Relaxed structures from a DFT study of a regular O atom near the interface of amorphous HfO2 on amorphous InGa3Zn2O8

They can include metastable forms and reference structures, such as a clean host or a free molecule. Learned potentials proposed many of the starting structures, and made any amorphous part.

A reaction's end (Ga30HHf40In10O160Zn20, charge +1), relaxed in r2SCAN:
261
Lattice="11 0 0 0 11 0 0 0 25.96" pbc="T T T"
O 6.253 8.415 0.018
Ga 0.874 4.845 0.172
O 0.638 1.323 0.376
Ga 1.812 9.367 0.544
O 4.524 5.74 0.743
O 4.277 10.986 0.66
O 10.292 5.842 0.941
O 0.457 8.133 0.87
O 3.436 8.451 0.907
Zn 4.795 1.88 0.969
In 9.765 2.431 1.093
O 7.729 9.948 1.306
Zn 7.316 0.842 1.696
O 1.837 5.509 1.663
O 7.187 5.841 1.713
Zn 7.084 7.96 1.759
In 9.818 9.784 1.796
O 1.099 10.38 1.957
Ga 1.435 1.284 2.114
Zn 5.703 4.565 2.052
Ga 4.505 9.759 2.076
O 3.182 2.021 2.17
O 6.233 2.619 2.151
Ga 0.527 6.779 2.263
O 9.012 7.753 2.34
O 0.618 3.019 2.369
O 9.365 0.84 2.457
Ga 8.912 5.63 2.522
In 3.486 6.744 2.452
O 8.952 3.735 2.57
Zn 2.629 3.832 2.679
O 5.802 0.043 2.94
O 5.238 8.061 2.853
O 1.748 7.847 3.144
O 4.238 4.866 3.376
O 3.395 10.16 3.507
Zn 7.566 2.901 3.602
O 10.62 5.8 3.558
Zn 4.112 1.02 3.67
Ga 1.557 9.65 3.731
Ga 0.151 4.055 3.857
O 10.318 9.619 3.959
O 1.193 0.74 4.08
O 8.221 6.043 4.315
Ga 6.776 10.636 4.421
In 10.097 0.752 4.482
In 9.066 7.959 4.483
O 1.889 4.19 4.58
Ga 5.462 7.863 4.696
O 7.108 8.876 4.705
O 8.038 0.954 4.924
O 3.467 6.845 4.883
O 10.267 2.913 5.008
O 6.692 3.547 5.148
O 3.746 1.99 5.237
Ga 3.448 5.001 5.155
Ga 7.257 5.205 5.577
O 1.616 9.266 5.585
O 5.902 6.414 5.713
O 5.863 0.26 5.901
In 1.935 1.331 5.953
Ga 2.744 7.97 6.115
Zn 5.095 2.939 6.155
O 4.554 8.695 6.294
O 9.75 7.899 6.46
O 10.747 0.288 6.569
Ga 7.412 1.146 6.709
Zn 0.042 9.316 6.697
Ga 10.487 3.33 6.765
O 4.056 4.509 6.858
Ga 4.663 10.429 6.963
O 10.735 5.099 7.134
O 2.982 0.046 7.323
O 1.076 2.603 7.341
O 8.042 5.218 7.298
Zn 5.583 7.238 7.375
Ga 9.423 6.44 7.485
O 6.311 2.345 7.575
O 9.1 2.339 7.568
O 2.086 7.371 7.728
O 8.199 10.803 7.82
Ga 9.862 0.639 8.174
Zn 1.086 5.74 8.257
O 7.219 7.75 8.291
O 5.582 10.519 8.542
O 0.52 9.732 8.648
In 7.7 3.598 8.674
Ga 7.16 9.538 8.739
Ga 4.223 4.625 8.794
O 4.551 6.622 8.88
Ga 2.272 10.338 8.865
Zn 1.816 2.592 9.042
Zn 5.451 1.521 9.193
O 3.812 2.825 9.188
O 10.289 6.771 9.169
Ga 2.9 7.359 9.472
O 6.04 4.611 9.593
O 2.433 5.391 9.62
H 8.808 8.165 9.586
O 3.489 9.164 9.615
O 2.033 0.746 9.981
O 9.93 0.854 10.005
Ga 10.956 8.656 10.038
O 9.073 9.021 9.973
O 7.216 1.995 10.058
In 6.33 6.675 10.12
O 8.882 4.11 10.466
O 6.494 9.03 10.506
Ga 9.592 5.817 10.656
O 1.438 7.727 10.667
O 1.129 3.104 10.755
Ga 4.822 9.918 10.764
O 4.932 0.735 10.903
Ga 8.358 0.929 11.022
Zn 0.561 0.447 11.143
O 8.176 6.861 11.09
In 3.348 1.987 11.274
Ga 1.844 4.751 11.444
Zn 7.159 3.435 11.515
O 3.549 4.015 11.742
O 10.996 5.312 11.697
Ga 7.979 8.725 11.723
O 5.09 6.718 11.803
O 0.142 9.569 11.821
In 10.256 3.157 12.055
O 8.18 10.535 12.204
O 8.207 2.049 12.535
Ga 4.741 5.11 12.521
O 4.521 9.368 12.457
Ga 1.139 8.017 12.563
O 10.872 1.263 12.76
O 2.701 0.873 12.903
O 6.255 4.177 12.946
O 2.115 6.299 12.885
Zn 5.669 8.018 13.229
O 1.226 3.66 13.321
Zn 10.152 10.438 13.333
O 10.566 7.375 13.407
O 7.572 8.131 13.389
Zn 3.425 10.205 13.685
O 9.661 4.21 13.809
Hf 0.254 5.493 13.897
Hf 1.456 1.849 14.127
O 2.079 8.616 14.111
Hf 7.382 0.863 14.161
O 4.348 5.284 14.376
Zn 8.889 7.348 14.582
O 5.67 2.055 14.701
Hf 3.163 6.915 14.764
O 8.875 10.679 14.795
Hf 5.808 4.058 15.028
O 4.892 7.962 14.996
O 0.535 10.902 15.029
O 6.077 10.632 15.263
O 8.371 2.135 15.379
O 1.666 5.619 15.405
O 2.901 2.37 15.495
O 7.398 5.072 15.589
O 10.095 5.923 15.633
O 3.272 10.571 15.564
O 0.185 2.348 15.676
Hf 9.21 4.035 15.856
Hf 9.911 0.848 16.119
Hf 4.563 1.005 16.12
O 7.926 7.858 16.187
Hf 1.5 9.499 16.173
Hf 6.158 8.883 16.44
O 2.647 7.679 16.626
O 10.966 8.106 16.689
O 5.412 3.976 16.995
Hf 1.796 3.026 17.146
O 10.976 4.15 17.134
Hf 0.706 6.233 17.116
O 10.211 10.384 17.486
O 5.935 1.232 17.592
O 5.467 7.209 17.555
O 8.451 4.287 17.732
Hf 9.134 8.508 17.746
Hf 6.87 5.663 17.781
O 9.488 1.836 17.889
O 3.492 1.92 17.886
O 4.95 9.735 17.934
O 7.522 9.757 17.864
O 2.156 10.082 17.908
O 2.21 4.836 18.036
Hf 3.67 8.107 18.441
O 1.031 1.761 18.498
O 8.247 6.87 18.695
Hf 5.279 2.878 18.777
Hf 10.045 3.657 18.941
O 10.754 5.787 18.936
O 1.643 7.523 18.996
Hf 10.072 0.417 19.249
Hf 6.408 10.97 19.208
Hf 2.682 0.514 19.308
O 6.078 4.803 19.393
O 10.134 8.471 19.546
O 3.833 6.492 19.686
O 6.916 2.12 19.778
Hf 1.782 5.629 19.939
O 4.633 0.947 19.976
O 3.253 9.442 20.096
O 8.359 10.822 20.116
O 0.779 10.817 20.19
O 0.739 3.892 20.319
O 8.86 4.546 20.302
O 4.207 3.459 20.426
O 9.872 2.081 20.454
Hf 9.465 6.524 20.466
Hf 0.969 8.793 20.523
O 6.137 9.759 20.909
O 2.377 1.619 21.11
Hf 4.75 5.344 21.167
Hf 7.595 3.265 21.285
O 0.408 6.806 21.285
O 8.051 7.702 21.327
Hf 0.568 2.272 21.528
O 2.665 5.595 21.754
Hf 8.09 9.647 21.803
Hf 4.377 9.056 21.86
O 10.268 9.473 21.933
Hf 4.22 2.02 21.988
O 6.641 4.918 21.975
O 5.293 7.191 22.022
O 2.287 8.449 22.148
O 6.233 2.144 22.503
O 9.137 5.75 22.52
O 4.245 10.973 22.517
O 8.715 2.798 22.913
O 4.251 3.975 22.895
Hf 7.23 6.696 22.96
O 0.501 3.466 23.118
Hf 1.637 6.775 23.079
O 0.438 0.931 23.225
O 7.146 8.739 23.469
O 8.663 10.77 23.484
Hf 10.662 10.154 23.738
Hf 9.688 4.348 23.835
O 3.183 1.721 24.012
O 0.35 8.214 23.983
O 4.263 8.926 24.012
Hf 7.119 2.212 24.402
O 3.095 6.351 24.419
O 0.306 5.791 24.503
O 5.789 5.967 24.47
Hf 3.936 10.867 24.551
O 6.082 0.326 24.706
Hf 1.286 2.166 24.663
Hf 4.147 4.478 24.776
O 8.422 6.71 24.777
O 8.036 3.972 25.005
O 1.928 10.312 24.95
Hf 7.496 9.946 25.136
Hf 4.622 7.459 25.35
O 5.442 3.013 25.407
Hf 10.188 7.357 25.389
O 10.68 3.491 25.516
O 2.337 3.815 25.473
O 9.603 9.431 25.485
Zn 7.218 5.503 25.803
O 8.224 1.324 25.894

A reaction's end (Ga30HHf40In10O160Zn20, charge +1), relaxed in r2SCAN:
261
Lattice="11 0 0 0 11 0 0 0 25.96" pbc="T T T"
O 6.261 8.404 0.003
Ga 0.859 4.843 0.179
O 0.62 1.327 0.377
Ga 1.798 9.36 0.542
O 4.506 5.735 0.732
O 4.274 10.982 0.66
O 0.478 8.095 0.848
O 10.267 5.834 0.942
O 3.427 8.449 0.904
Zn 4.767 1.88 0.974
In 9.739 2.427 1.083
O 7.697 9.955 1.31
Zn 7.282 0.841 1.705
O 1.818 5.508 1.669
O 7.168 5.846 1.698
Zn 7.069 7.96 1.76
In 9.789 9.796 1.803
O 1.053 10.372 1.941
Ga 1.404 1.287 2.121
O 6.214 2.61 2.135
Zn 5.693 4.562 2.05
Ga 4.491 9.76 2.082
O 3.156 2.018 2.173
Ga 0.5 6.774 2.265
O 9.007 7.766 2.322
O 0.59 3.025 2.378
In 3.459 6.752 2.445
O 9.335 0.847 2.461
O 8.907 3.719 2.546
Ga 8.889 5.608 2.506
Zn 2.61 3.832 2.685
O 5.222 8.062 2.841
O 5.769 0.043 2.975
O 1.708 7.845 3.157
O 4.227 4.875 3.364
O 3.351 10.148 3.487
Zn 7.546 2.872 3.596
O 10.582 5.796 3.557
Zn 4.057 1 3.686
Ga 1.508 9.653 3.721
Ga 0.141 4.06 3.874
O 10.303 9.619 3.969
O 1.167 0.746 4.068
O 8.169 6.031 4.278
In 10.077 0.77 4.483
In 9.047 7.936 4.466
Ga 6.739 10.624 4.457
O 1.876 4.246 4.569
Ga 5.44 7.854 4.687
O 7.087 8.858 4.696
O 8.022 0.925 4.946
O 3.463 6.873 4.858
O 10.217 2.939 5.013
O 6.626 3.516 5.111
Ga 3.453 5.023 5.141
O 3.687 1.953 5.257
Ga 7.206 5.168 5.527
O 1.613 9.314 5.588
O 5.874 6.4 5.694
O 5.864 0.212 5.974
In 1.901 1.243 5.998
Ga 2.747 8.008 6.089
Zn 5.063 2.882 6.15
O 4.558 8.671 6.32
O 9.72 7.884 6.438
O 10.792 0.298 6.556
Zn 0.003 9.296 6.66
Ga 7.441 1.082 6.755
Ga 10.416 3.346 6.78
O 4.058 4.504 6.825
Ga 4.714 10.361 7.088
O 1.035 2.63 7.307
O 10.527 5.098 7.266
O 7.932 5.174 7.258
O 3.014 0.009 7.384
Zn 5.635 7.219 7.373
O 6.29 2.288 7.571
O 9.062 2.276 7.57
Ga 9.147 6.566 7.567
O 2.019 7.408 7.676
O 8.279 10.725 7.814
Ga 9.909 0.59 8.196
Zn 0.982 5.819 8.16
O 7.366 7.623 8.233
In 7.651 3.591 8.644
O 5.723 10.35 8.616
Ga 4.174 4.64 8.745
O 0.367 9.787 8.664
O 4.503 6.655 8.84
Ga 7.387 9.397 8.82
Ga 2.172 10.331 8.877
Zn 1.744 2.642 9.013
O 3.742 2.851 9.14
Zn 5.41 1.544 9.165
O 10.247 6.863 9.152
Ga 2.812 7.372 9.42
O 5.981 4.624 9.551
O 2.362 5.433 9.567
O 3.413 9.157 9.578
O 1.912 0.765 9.95
O 9.864 0.902 10.038
Ga 10.757 8.674 10.046
O 7.106 2.098 10.103
In 6.217 6.641 10.14
O 8.915 9.132 10.181
O 8.926 4.044 10.388
H 8.49 7.502 10.357
Ga 9.717 5.682 10.508
O 6.424 8.825 10.495
O 1.335 7.785 10.614
Ga 4.826 9.882 10.646
O 4.791 0.697 10.751
O 1.153 3.125 10.775
O 8.218 6.707 10.88
Ga 8.29 1.048 11.006
Zn 0.478 0.439 11.142
In 3.273 1.988 11.209
Ga 1.872 4.8 11.41
Zn 7.233 3.522 11.548
O 3.557 4.016 11.691
O 0.014 5.304 11.697
Ga 7.85 9.071 11.759
O 5.079 6.668 11.862
O 0.102 9.593 11.854
In 10.318 3.134 12.106
O 7.581 10.825 12.202
O 4.559 9.371 12.38
O 8.376 2.166 12.51
Ga 4.733 5.052 12.547
Ga 1.165 8.03 12.506
O 10.991 1.262 12.824
O 2.131 6.308 12.829
O 2.817 0.92 12.929
O 6.276 4.175 12.987
Zn 5.693 8.025 13.19
O 7.633 8.11 13.239
O 1.273 3.688 13.361
O 10.619 7.408 13.415
Zn 10.42 10.399 13.487
Zn 3.501 10.216 13.637
O 9.709 4.234 13.833
Hf 0.276 5.523 13.9
Hf 7.4 0.883 14.126
Hf 1.577 1.899 14.138
O 2.136 8.624 14.051
O 4.312 5.254 14.385
Zn 8.969 7.483 14.529
O 5.718 2.066 14.722
Hf 3.197 6.94 14.729
O 8.93 10.718 14.688
O 4.947 7.955 14.962
Hf 5.768 4.057 15.072
O 0.563 10.827 15.055
O 6.144 10.644 15.264
O 8.456 2.172 15.356
O 1.682 5.682 15.386
O 3.025 2.44 15.51
O 3.322 10.583 15.526
O 7.349 5.109 15.618
O 10.095 5.976 15.633
O 0.38 2.221 15.765
Hf 9.154 4.12 15.842
Hf 9.938 0.869 16.109
Hf 4.598 1.008 16.13
O 7.984 7.974 16.098
Hf 1.583 9.478 16.168
Hf 6.175 8.891 16.437
O 2.728 7.699 16.606
O 0.017 8.133 16.703
O 5.411 3.966 17.04
O 10.967 4.143 17.074
Hf 0.704 6.232 17.107
Hf 1.827 3.012 17.165
O 5.5 7.204 17.549
O 10.123 10.401 17.488
O 5.954 1.222 17.611
O 8.44 4.278 17.738
Hf 9.146 8.512 17.735
Hf 6.851 5.634 17.828
O 9.521 1.848 17.882
O 3.5 1.891 17.895
O 4.941 9.733 17.92
O 7.495 9.706 17.91
O 2.145 10.129 17.896
O 2.197 4.842 18.023
Hf 3.7 8.089 18.45
O 1.045 1.805 18.567
O 8.251 6.865 18.659
Hf 5.278 2.852 18.814
Hf 10.062 3.659 18.919
O 10.757 5.781 18.915
O 1.664 7.522 18.98
Hf 6.412 10.954 19.226
Hf 10.071 0.429 19.254
Hf 2.678 0.519 19.329
O 6.083 4.772 19.44
O 10.144 8.458 19.537
O 3.85 6.468 19.681
O 6.921 2.103 19.795
Hf 1.788 5.631 19.935
O 4.633 0.946 19.992
O 3.256 9.433 20.089
O 8.363 10.82 20.12
O 0.774 10.804 20.183
O 0.734 3.913 20.33
O 8.861 4.546 20.28
O 4.181 3.453 20.435
O 9.86 2.094 20.456
Hf 9.468 6.52 20.453
Hf 0.972 8.786 20.515
O 6.136 9.755 20.923
O 2.366 1.614 21.136
Hf 4.745 5.33 21.194
Hf 7.61 3.266 21.284
O 0.412 6.803 21.269
O 8.048 7.695 21.31
Hf 0.558 2.291 21.532
O 2.663 5.602 21.754
Hf 8.098 9.639 21.806
Hf 4.37 9.053 21.867
O 10.266 9.472 21.93
Hf 4.211 2.018 22.006
O 6.643 4.91 21.992
O 5.292 7.189 22.02
O 2.282 8.448 22.148
O 6.228 2.147 22.5
O 9.144 5.743 22.492
O 4.23 10.97 22.52
O 8.71 2.807 22.923
O 4.242 3.977 22.904
Hf 7.234 6.69 22.952
O 0.487 3.477 23.125
Hf 1.628 6.773 23.081
O 0.426 0.937 23.225
O 7.17 8.727 23.475
O 8.663 10.769 23.484
Hf 10.658 10.155 23.739
Hf 9.668 4.367 23.851
O 3.171 1.72 24.02
O 0.331 8.21 23.974
O 4.261 8.924 24.012
Hf 7.104 2.208 24.401
O 3.089 6.356 24.412
O 0.303 5.792 24.509
O 5.782 5.966 24.463
Hf 3.922 10.864 24.555
O 6.065 0.32 24.692
Hf 1.27 2.171 24.665
Hf 4.135 4.479 24.789
O 8.439 6.646 24.752
O 1.913 10.306 24.948
O 8.028 3.95 25.028
Hf 7.488 9.957 25.14
Hf 4.621 7.457 25.35
O 5.425 3.008 25.405
Hf 10.18 7.357 25.39
O 10.668 3.492 25.518
O 2.325 3.816 25.478
O 9.594 9.424 25.495
Zn 7.199 5.491 25.796
O 8.206 1.295 25.884

A reaction's end (Ga30HHf40In10O160Zn20, charge +1), relaxed in r2SCAN:
261
Lattice="11 0 0 0 11 0 0 0 25.96" pbc="T T T"
Ga 0.842 4.851 0.154
O 0.599 1.299 0.348
Ga 1.804 9.332 0.524
O 4.504 5.741 0.696
O 4.293 10.967 0.66
O 0.532 8.026 0.811
O 10.237 5.814 0.94
O 3.445 8.445 0.909
Zn 4.751 1.871 0.955
In 9.71 2.426 1.079
O 7.663 9.962 1.31
O 1.804 5.512 1.639
Zn 7.264 0.844 1.717
O 7.164 5.836 1.67
Zn 7.057 7.957 1.758
In 9.763 9.806 1.794
O 1.022 10.335 1.91
Zn 5.698 4.545 1.987
Ga 1.381 1.254 2.092
O 3.13 2.002 2.149
O 6.194 2.593 2.136
Ga 4.51 9.757 2.099
O 0.546 2.989 2.337
Ga 0.479 6.752 2.263
O 9.01 7.778 2.288
In 3.462 6.775 2.404
O 9.321 0.835 2.458
Ga 8.861 5.579 2.49
O 8.878 3.689 2.599
Zn 2.563 3.829 2.569
O 5.262 8.06 2.859
O 5.765 0.04 3.009
O 1.675 7.818 3.181
O 4.215 4.859 3.252
O 10.532 5.776 3.549
O 3.329 10.16 3.462
Zn 7.465 2.873 3.644
Zn 4.064 1.026 3.672
Ga 1.493 9.638 3.693
Ga 0.094 4.025 3.826
O 1.143 0.71 4.035
O 10.294 9.608 3.972
O 8.097 6.052 4.241
O 1.836 4.295 4.431
In 9.043 7.923 4.431
In 10.05 0.755 4.476
Ga 6.729 10.608 4.489
Ga 5.491 7.775 4.726
O 7.106 8.845 4.731
O 3.562 6.908 4.76
O 7.991 0.958 4.948
O 10.25 2.899 5.021
Ga 3.443 5.024 4.961
O 6.521 3.567 5.136
O 3.694 1.909 5.286
Ga 7.259 5.159 5.569
O 1.666 9.343 5.586
O 5.91 6.359 5.827
O 5.874 0.186 6.018
In 1.94 1.05 5.963
Ga 2.79 7.995 6.034
Zn 4.941 2.97 6.262
O 9.895 7.733 6.333
O 4.585 8.619 6.361
O 10.739 0.239 6.527
Zn 0.017 9.267 6.621
O 3.695 4.553 6.713
Ga 7.417 1.103 6.766
Ga 10.556 3.2 6.786
O 8.293 5.048 7.146
Ga 4.739 10.305 7.111
O 0.084 4.917 7.216
O 1.151 2.441 7.322
Ga 9.775 6.185 7.258
O 3.046 10.947 7.412
Zn 1.996 5.15 7.508
Zn 5.505 7.119 7.506
O 9.148 2.262 7.6
O 6.311 2.366 7.573
O 2.122 7.197 7.553
O 8.238 10.748 7.845
Ga 9.911 0.546 8.214
O 7.173 7.667 8.389
O 0.399 9.81 8.629
In 7.753 3.58 8.664
O 5.667 10.399 8.678
Ga 7.337 9.438 8.911
Ga 2.214 10.274 8.9
Zn 1.843 2.541 9.034
H 8.883 7.285 9.008
O 4.511 6.506 9.061
O 9.761 6.822 9.053
Zn 5.506 1.455 9.194
O 3.861 2.818 9.183
Ga 2.682 7.257 9.378
Ga 4.247 4.609 9.55
O 2.351 5.352 9.615
O 3.383 9.035 9.601
O 6.177 4.596 9.834
O 2.042 0.701 9.994
O 7.224 1.982 10.036
O 9.957 0.93 10.056
Ga 10.752 8.92 10.14
O 8.949 9.258 10.145
In 6.368 6.738 10.242
O 8.916 4.107 10.428
O 1.139 7.735 10.539
O 6.44 8.939 10.618
Ga 9.543 5.829 10.7
Ga 4.786 9.855 10.71
O 1.267 3.036 10.806
O 4.896 0.683 10.871
Ga 8.343 0.93 11.031
Zn 0.583 0.593 11.195
In 3.366 1.976 11.248
O 8.198 6.862 11.273
Ga 1.836 4.765 11.449
Zn 7.136 3.478 11.487
O 3.723 4.156 11.482
O 10.973 5.26 11.664
Ga 7.995 8.811 11.77
O 5.154 6.738 11.931
O 0.2 9.695 11.885
In 10.211 3.152 12.025
O 7.876 10.675 12.279
O 4.385 9.329 12.407
O 8.293 2.142 12.49
Ga 1.139 8.037 12.484
Ga 4.799 5.137 12.603
O 2.12 6.353 12.775
O 10.971 1.365 12.857
O 2.805 0.971 12.956
O 6.234 4.098 13.011
Zn 5.682 8.145 13.238
O 1.428 3.806 13.281
O 10.565 7.409 13.339
O 7.585 8.263 13.452
Zn 10.37 10.47 13.48
Zn 3.406 10.234 13.676
O 9.788 4.169 13.834
Hf 0.258 5.554 13.864
Hf 7.435 0.835 14.124
Hf 1.589 2.028 14.116
O 2.063 8.617 14.082
O 4.272 5.25 14.392
Zn 8.906 7.432 14.575
O 5.735 2.03 14.739
Hf 3.173 6.966 14.73
O 8.937 10.697 14.783
O 4.905 7.969 15.002
Hf 5.727 4.017 15.076
O 0.548 10.835 15.053
O 8.483 2.161 15.342
O 6.128 10.622 15.265
O 1.65 5.7 15.356
O 3.056 2.478 15.503
O 7.326 5.071 15.582
O 10.061 5.983 15.586
O 3.288 10.585 15.555
O 0.421 2.244 15.754
Hf 9.135 4.114 15.823
Hf 9.969 0.88 16.122
Hf 4.608 0.981 16.136
O 7.937 7.869 16.203
Hf 1.534 9.486 16.181
Hf 6.172 8.885 16.45
O 2.68 7.691 16.613
O 10.975 8.123 16.703
O 5.399 3.98 17.049
O 10.957 4.157 17.057
Hf 0.689 6.233 17.091
Hf 1.841 3.022 17.168
O 10.16 10.406 17.503
O 5.96 1.234 17.615
O 5.468 7.217 17.571
O 8.438 4.302 17.721
Hf 6.849 5.665 17.812
Hf 9.135 8.521 17.758
O 3.501 1.889 17.893
O 9.52 1.858 17.887
O 7.504 9.74 17.9
O 4.938 9.754 17.918
O 2.147 10.107 17.914
O 2.188 4.861 18.011
Hf 3.675 8.112 18.443
O 1.047 1.807 18.556
O 8.235 6.875 18.702
Hf 5.281 2.867 18.807
Hf 10.057 3.672 18.907
O 10.747 5.793 18.906
O 1.647 7.54 18.988
Hf 6.413 10.97 19.228
Hf 10.069 0.439 19.262
Hf 2.678 0.522 19.326
O 6.075 4.801 19.424
O 10.133 8.469 19.552
O 3.828 6.485 19.68
O 6.922 2.119 19.795
Hf 1.78 5.65 19.929
O 4.633 0.954 19.994
O 3.257 9.445 20.097
O 8.361 10.832 20.128
O 0.773 10.819 20.188
O 0.731 3.922 20.315
O 8.853 4.546 20.265
O 4.181 3.463 20.425
O 9.858 2.107 20.459
Hf 9.461 6.52 20.451
Hf 0.963 8.8 20.521
O 6.138 9.765 20.928
O 2.366 1.626 21.128
Hf 4.739 5.341 21.176
Hf 7.615 3.273 21.286
O 0.406 6.81 21.269
O 8.058 7.71 21.32
Hf 0.559 2.307 21.524
O 2.655 5.606 21.75
Hf 8.099 9.65 21.813
Hf 4.37 9.062 21.86
O 10.267 9.492 21.935
Hf 4.21 2.025 21.995
O 6.635 4.914 21.979
O 5.292 7.197 22.008
O 2.275 8.456 22.151
O 6.224 2.151 22.499
O 9.132 5.726 22.471
O 4.223 10.978 22.518
O 8.7 2.809 22.933
O 4.236 3.979 22.892
Hf 7.231 6.694 22.934
O 0.474 3.485 23.122
Hf 1.619 6.779 23.072
O 0.431 0.939 23.215
O 7.173 8.73 23.478
O 8.667 10.772 23.501
Hf 10.66 10.164 23.745
Hf 9.651 4.377 23.856
O 3.165 1.724 24.026
O 0.307 8.21 23.966
O 4.264 8.931 24.004
Hf 7.097 2.208 24.398
O 5.778 5.965 24.437
O 3.083 6.36 24.401
O 0.29 5.795 24.501
Hf 3.919 10.869 24.55
O 6.061 0.323 24.682
Hf 1.257 2.175 24.657
O 8.448 6.616 24.724
Hf 4.12 4.482 24.775
O 1.919 10.286 24.939
O 8.025 3.938 25.047
Hf 7.48 9.963 25.142
Hf 4.629 7.457 25.325
O 5.416 3.016 25.407
Hf 10.169 7.36 25.393
O 10.658 3.485 25.515
O 2.315 3.817 25.478
O 9.593 9.421 25.516
Zn 7.187 5.498 25.767
O 8.191 1.291 25.888
O 6.277 8.383 25.947
